Relaxed crystal structures

InAsSe (Cmc21), relaxed in r2SCAN+rVV10:
{"group": "Cmc2_1", "cell": {"a": 3.818, "b": 15.349, "c": 12.179}, "sites": [["In", "4a", 0, 0.9831, 0.8333], ["In", "4a", 0, 0.5971, 0.0425], ["As", "4a", 0, 0.1471, 0.7661], ["As", "4a", 0, 0.7067, 0.8783], ["Se", "4a", 0, 0.4346, -0.0293], ["Se", "4a", 0, 0.1369, 0.1794]]}
